Relaxed structures: R-3m Sb(01-15) on Pnma CaSnO3(010)

3 cells of Sb(01-15) on 3 of CaSnO3(010), with [1-321] along [101]; the film is strained by +4.0% and −4.8% in the plane and −0.6% along its normal. The learned potential PET-MAD placed the film on the substrate, for up to three pairs of terminations. DFT then relaxed up to 6 Å on each side of the interface, with the rest of the substrate held and the rest of the film rigid, and the same atoms of each slab alone.

The interface (Ca30O90Sb36Sn30), relaxed in r2SCAN+rVV10:
186
Lattice="5.5101 5.6828 0 -11.0202 5.6828 0 0 0 44.8" pbc="T T F"
O -2.284 2.615 7.258
O -5.982 5.455 7.26
O -0.472 5.455 7.26
O 5.038 5.455 7.26
O -7.794 8.298 7.258
O -2.284 8.298 7.258
Ca -5.636 3.196 7.448
Ca -0.126 3.196 7.448
Ca -8.137 6.036 7.448
Ca -2.627 6.036 7.448
Ca 2.883 6.036 7.448
Ca -5.636 8.879 7.448
O 1.038 1.751 8.824
O -3.792 4.591 8.825
O 1.718 4.591 8.825
O -4.472 7.433 8.824
O 1.038 7.433 8.824
O -3.792 10.274 8.825
Sn -2.772 2.852 9.215
Sn 2.738 2.852 9.215
Sn -11.002 5.694 9.216
Sn -5.492 5.694 9.216
Sn 0.018 5.694 9.216
Sn -2.772 8.534 9.215
O -1.706 1.102 9.637
O -6.557 3.944 9.637
O -1.047 3.944 9.637
O -7.216 6.785 9.637
O -1.706 6.785 9.637
O -6.557 9.626 9.637
Ca -0.071 2.531 11.204
O -3.326 3.063 11.191
O 2.184 3.063 11.191
Ca -8.195 5.372 11.204
Ca -2.684 5.372 11.204
Ca 2.826 5.372 11.204
O -10.449 5.904 11.191
O -4.939 5.904 11.191
O 0.571 5.904 11.191
Ca -5.581 8.214 11.204
Ca -0.071 8.214 11.204
O -3.326 8.746 11.191
O -1.668 1.141 12.733
O -6.597 3.983 12.733
O -1.087 3.982 12.733
O -7.179 6.824 12.733
O -1.668 6.824 12.733
O -6.597 9.665 12.733
Sn 0 0 13.159
Sn -2.755 2.841 13.159
Sn 2.755 2.841 13.159
Sn -5.51 5.683 13.159
Sn 0 5.683 13.159
Sn -2.755 8.524 13.159
O 1.087 1.7 13.584
O -3.842 4.542 13.584
O 1.668 4.542 13.584
O -4.423 7.383 13.584
O 1.087 7.383 13.584
O -3.842 10.224 13.584
O -2.185 2.624 15.13
Ca -5.433 3.147 15.13
Ca 0.077 3.147 15.13
O -6.08 5.465 15.13
O -0.57 5.465 15.13
O 4.94 5.465 15.13
Ca -8.342 5.989 15.13
Ca -2.832 5.989 15.13
Ca 2.678 5.989 15.13
O -7.695 8.307 15.13
O -2.185 8.307 15.13
Ca -5.433 8.83 15.13
O 1.087 1.7 16.676
O -3.842 4.542 16.676
O 1.668 4.542 16.676
O -4.423 7.383 16.676
O 1.087 7.383 16.676
O -3.842 10.224 16.676
Sn 0 0 17.101
Sn -2.755 2.841 17.101
Sn 2.755 2.841 17.101
Sn -5.51 5.683 17.101
Sn 0 5.683 17.101
Sn -2.755 8.524 17.101
O -1.668 1.141 17.527
O -6.597 3.983 17.527
O -1.087 3.982 17.527
O -7.179 6.824 17.527
O -1.668 6.824 17.527
O -6.597 9.665 17.527
Ca -0.077 2.535 19.073
O -3.325 3.059 19.073
O 2.185 3.059 19.073
Ca -8.188 5.377 19.073
Ca -2.678 5.377 19.073
Ca 2.832 5.377 19.073
O -10.45 5.9 19.073
O -4.94 5.9 19.073
O 0.57 5.9 19.073
Ca -5.588 8.218 19.073
Ca -0.077 8.218 19.073
O -3.325 8.742 19.073
O -1.647 1.141 20.582
O -6.597 3.992 20.61
O -1.103 3.992 20.571
O -7.176 6.839 20.621
O -1.675 6.826 20.624
O -6.602 9.658 20.633
Sn -2.737 2.819 21.02
Sn -5.524 5.7 21.038
Sn -0.006 5.663 21.029
Sn -2.762 8.54 21.034
Sn -5.505 11.358 21.041
Sn 2.748 2.84 21.062
O -3.86 4.526 21.415
O 1.099 7.354 21.439
O 1.086 1.696 21.462
O 1.646 4.528 21.497
O -4.42 7.393 21.473
O -3.832 10.228 21.501
Ca -5.37 3.166 22.889
Ca -2.863 5.981 22.91
O -2.167 2.624 22.981
Ca 0.12 3.087 23.044
O -0.657 5.391 22.979
O -6.081 5.485 23.032
O 4.946 5.485 22.999
O -2.083 8.321 22.973
Ca 2.658 5.94 23.089
Ca -8.376 6.006 23.114
O -7.778 8.343 23.081
Ca -5.5 8.846 23.074
O -3.918 4.422 24.358
O -4.29 7.35 24.399
O 1.046 7.318 24.446
O 1.132 1.604 24.565
O 1.462 4.489 24.602
O -3.896 10.151 24.638
Sn -2.792 2.815 24.916
Sn -5.373 5.733 24.95
Sn -0.145 5.744 24.894
Sn -2.684 8.513 24.875
Sn 5.396 5.698 24.994
Sn 2.727 2.926 25.109
O -1.852 1.065 25.247
O -7.253 6.67 25.334
O -6.529 9.592 25.29
O -1.763 6.799 25.438
O -1.177 4.021 25.561
O -6.739 4.079 25.6
Sb -7.689 5.474 27.005
Sb -0.035 1.473 27.649
Sb -3.897 3.389 27.628
Sb -4.975 5.997 27.847
Sb -1.153 4.095 27.868
Sb -8.458 8.154 28.091
Sb 2.028 5.372 29.225
Sb -1.733 7.383 29.297
Sb -5.32 9.178 29.312
Sb 4.663 6.039 30.136
Sb -2.706 9.894 30.107
Sb 0.945 7.944 30.172
Sb -1.394 3.547 30.967
Sb -5.157 5.287 31.202
Sb -8.806 7.284 31.193
Sb 1.256 4.234 31.796
Sb -2.485 6.053 31.804
Sb -6.103 7.935 31.824
Sb 4.228 5.346 33.261
Sb 0.555 7.24 33.261
Sb -3.119 9.134 33.261
Sb -2.255 2.256 34.045
Sb -5.928 4.151 34.045
Sb -9.602 6.045 34.045
Sb 0.818 3.482 35.049
Sb -2.855 5.376 35.049
Sb -6.529 7.27 35.049
Sb 3.511 4.161 35.806
Sb -0.163 6.056 35.806
Sb -3.836 7.95 35.806
Sb -2.537 1.708 36.932
Sb -6.21 3.602 36.932
Sb -9.883 5.496 36.932
Sb 0.15 2.404 37.63
Sb -3.524 4.298 37.63
Sb -7.197 6.192 37.63

The strained slab of R-3m Sb(01-15) alone (Sb36), relaxed in r2SCAN+rVV10:
36
Lattice="5.5101 5.6828 0 -11.0202 5.6828 0 0 0 24" pbc="T T F"
Sb -0.131 1.453 6.892
Sb -3.804 3.347 6.893
Sb -7.478 5.242 6.893
Sb -1.125 4.026 7.585
Sb -4.798 5.921 7.585
Sb -8.472 7.815 7.585
Sb 2.03 5.419 8.702
Sb -1.644 7.314 8.701
Sb -5.317 9.208 8.702
Sb 4.709 6.05 9.485
Sb 1.036 7.944 9.486
Sb -2.638 9.839 9.486
Sb -1.418 3.507 10.472
Sb -5.091 5.401 10.472
Sb -8.765 7.295 10.472
Sb 1.282 4.199 11.204
Sb -2.391 6.093 11.204
Sb -6.064 7.987 11.204
Sb 4.19 5.316 12.713
Sb 0.517 7.21 12.713
Sb -3.157 9.105 12.713
Sb -2.293 2.227 13.497
Sb -5.966 4.121 13.497
Sb -9.64 6.015 13.497
Sb 0.78 3.452 14.501
Sb -2.893 5.346 14.501
Sb -6.567 7.24 14.501
Sb 3.473 4.131 15.258
Sb -0.201 6.026 15.258
Sb -3.874 7.92 15.258
Sb -2.575 1.678 16.385
Sb -6.248 3.572 16.385
Sb -9.921 5.466 16.385
Sb 0.112 2.374 17.082
Sb -3.562 4.268 17.082
Sb -7.235 6.162 17.082

The interface (Ca30O90Sb36Sn30), relaxed in r2SCAN+rVV10:
186
Lattice="5.5101 5.6828 0 -11.0202 5.6828 0 0 0 44.8" pbc="T T F"
O -1.742 1.106 7.127
O -6.525 3.949 7.126
O -1.015 3.949 7.126
O -7.252 6.789 7.127
O -1.742 6.789 7.127
O -6.525 9.632 7.126
Sn -2.663 2.872 7.537
Sn -5.601 5.712 7.538
Sn -0.091 5.712 7.538
Sn 5.419 5.712 7.538
Sn -8.173 8.554 7.537
Sn -2.663 8.554 7.537
O 1.173 1.613 7.875
O -3.928 4.454 7.876
O 1.582 4.454 7.876
O -4.337 7.296 7.875
O 1.173 7.296 7.875
O -3.928 10.136 7.876
Ca -5.409 3.129 9.409
Ca 0.101 3.129 9.409
Ca -8.367 5.971 9.409
Ca -2.856 5.971 9.409
Ca 2.654 5.971 9.409
Ca -5.409 8.812 9.409
O -2.178 2.624 9.491
O -6.087 5.465 9.492
O -0.577 5.465 9.492
O 4.933 5.465 9.492
O -7.688 8.307 9.491
O -2.178 8.307 9.491
O 1.091 1.69 10.995
O -3.847 4.531 10.996
O 1.664 4.531 10.996
O -4.42 7.373 10.995
O 1.09 7.373 10.995
O -3.847 10.214 10.996
Sn -2.755 2.835 11.449
Sn -8.265 8.518 11.449
Sn -2.755 8.518 11.449
Sn -5.51 5.676 11.45
Sn 0 5.676 11.45
Sn -5.51 11.359 11.45
O -1.668 1.141 11.873
O -6.597 3.983 11.873
O -1.087 3.982 11.873
O -7.179 6.824 11.873
O -1.668 6.824 11.873
O -6.597 9.665 11.873
Ca -0.077 2.535 13.419
O -3.325 3.059 13.419
O 2.185 3.059 13.419
Ca -8.188 5.377 13.419
Ca -2.678 5.377 13.419
Ca 2.832 5.377 13.419
O -10.45 5.9 13.419
O -4.94 5.9 13.419
O 0.57 5.9 13.419
Ca -5.588 8.218 13.419
Ca -0.077 8.218 13.419
O -3.325 8.742 13.419
O -1.668 1.141 14.965
O -6.597 3.983 14.965
O -1.087 3.982 14.965
O -7.179 6.824 14.965
O -1.668 6.824 14.965
O -6.597 9.665 14.965
Sn 0 0 15.39
Sn -2.755 2.841 15.39
Sn 2.755 2.841 15.39
Sn -5.51 5.683 15.39
Sn 0 5.683 15.39
Sn -2.755 8.524 15.39
O 1.087 1.7 15.816
O -3.842 4.542 15.816
O 1.668 4.542 15.816
O -4.423 7.383 15.816
O 1.087 7.383 15.816
O -3.842 10.224 15.816
O -2.185 2.624 17.362
Ca -5.433 3.147 17.362
Ca 0.077 3.147 17.362
O -6.08 5.465 17.362
O -0.57 5.465 17.362
O 4.94 5.465 17.362
Ca -8.342 5.989 17.362
Ca -2.832 5.989 17.362
Ca 2.678 5.989 17.362
O -7.695 8.307 17.362
O -2.185 8.307 17.362
Ca -5.433 8.83 17.362
O 1.087 1.7 18.908
O -3.842 4.542 18.908
O 1.668 4.542 18.908
O -4.423 7.383 18.908
O 1.087 7.383 18.908
O -3.842 10.224 18.908
Sn 0 0 19.333
Sn -2.755 2.841 19.333
Sn 2.755 2.841 19.333
Sn -5.51 5.683 19.333
Sn 0 5.683 19.333
Sn -2.755 8.524 19.333
O -1.668 1.141 19.759
O -6.597 3.983 19.759
O -1.087 3.982 19.759
O -7.179 6.824 19.759
O -1.668 6.824 19.759
O -6.597 9.665 19.759
Ca -0.082 2.517 21.281
O 2.177 3.047 21.302
O -3.318 3.052 21.302
Ca -8.187 5.377 21.276
Ca -2.673 5.363 21.286
Ca 2.817 5.361 21.284
O -10.447 5.891 21.307
O -4.932 5.902 21.292
O 0.574 5.919 21.292
Ca -5.59 8.215 21.299
Ca -0.069 8.218 21.289
O -3.336 8.773 21.302
O -1.708 1.065 22.847
O -6.579 3.965 22.845
O -1.059 3.969 22.787
O -7.212 6.795 22.837
O -1.701 6.815 22.823
O -6.575 9.624 22.884
Sn 2.706 2.825 23.281
Sn -2.723 2.857 23.277
Sn -5.481 5.693 23.258
Sn -0.014 5.699 23.256
Sn -2.78 8.543 23.277
Sn -5.513 11.352 23.282
O 1.668 4.554 23.648
O -4.46 7.427 23.635
O 0.995 1.709 23.725
O -3.787 4.571 23.684
O 1.08 7.413 23.683
O -3.847 10.255 23.762
Ca -5.599 3.228 25.022
Ca 2.697 6.068 25.002
Ca -8.115 6.033 25.097
Ca -2.651 6.024 25.113
Ca -5.676 8.727 25.063
O -2.144 2.583 25.189
Ca -0.02 3.26 25.159
O -5.947 5.508 25.206
O -0.488 5.473 25.202
O -7.842 8.268 25.222
O -2.254 8.275 25.218
O 4.893 5.346 25.302
Sb -0.334 0.322 27.34
Sb -2.329 9.666 27.744
Sb -4.158 2.152 27.775
Sb 2.494 5.271 28.232
Sb -5.035 9.095 28.327
Sb -1.332 7.07 28.379
Sb -0.768 3.831 29.53
Sb -4.528 5.801 29.498
Sb -8.204 7.667 29.555
Sb 0.186 1.317 30.344
Sb -3.472 3.298 30.33
Sb -7.188 5.144 30.331
Sb 2.7 5.838 31.233
Sb -1.051 7.677 31.227
Sb -4.704 9.624 31.283
Sb 0.008 5.138 32.002
Sb -3.749 7.022 32.002
Sb -7.391 8.948 32.039
Sb 0.692 2.115 33.482
Sb -2.981 4.009 33.482
Sb -6.654 5.903 33.482
Sb -2.008 1.416 34.266
Sb -5.681 3.31 34.266
Sb -9.355 5.204 34.266
Sb 0.429 5.873 35.27
Sb -3.245 7.767 35.27
Sb -6.918 9.662 35.27
Sb 1.41 3.299 36.027
Sb -2.264 5.194 36.027
Sb -5.937 7.088 36.027
Sb -1.726 1.965 37.154
Sb -5.4 3.859 37.154
Sb -9.073 5.753 37.154
Sb 4.771 5.057 37.851
Sb 1.097 6.951 37.851
Sb -2.576 8.845 37.851
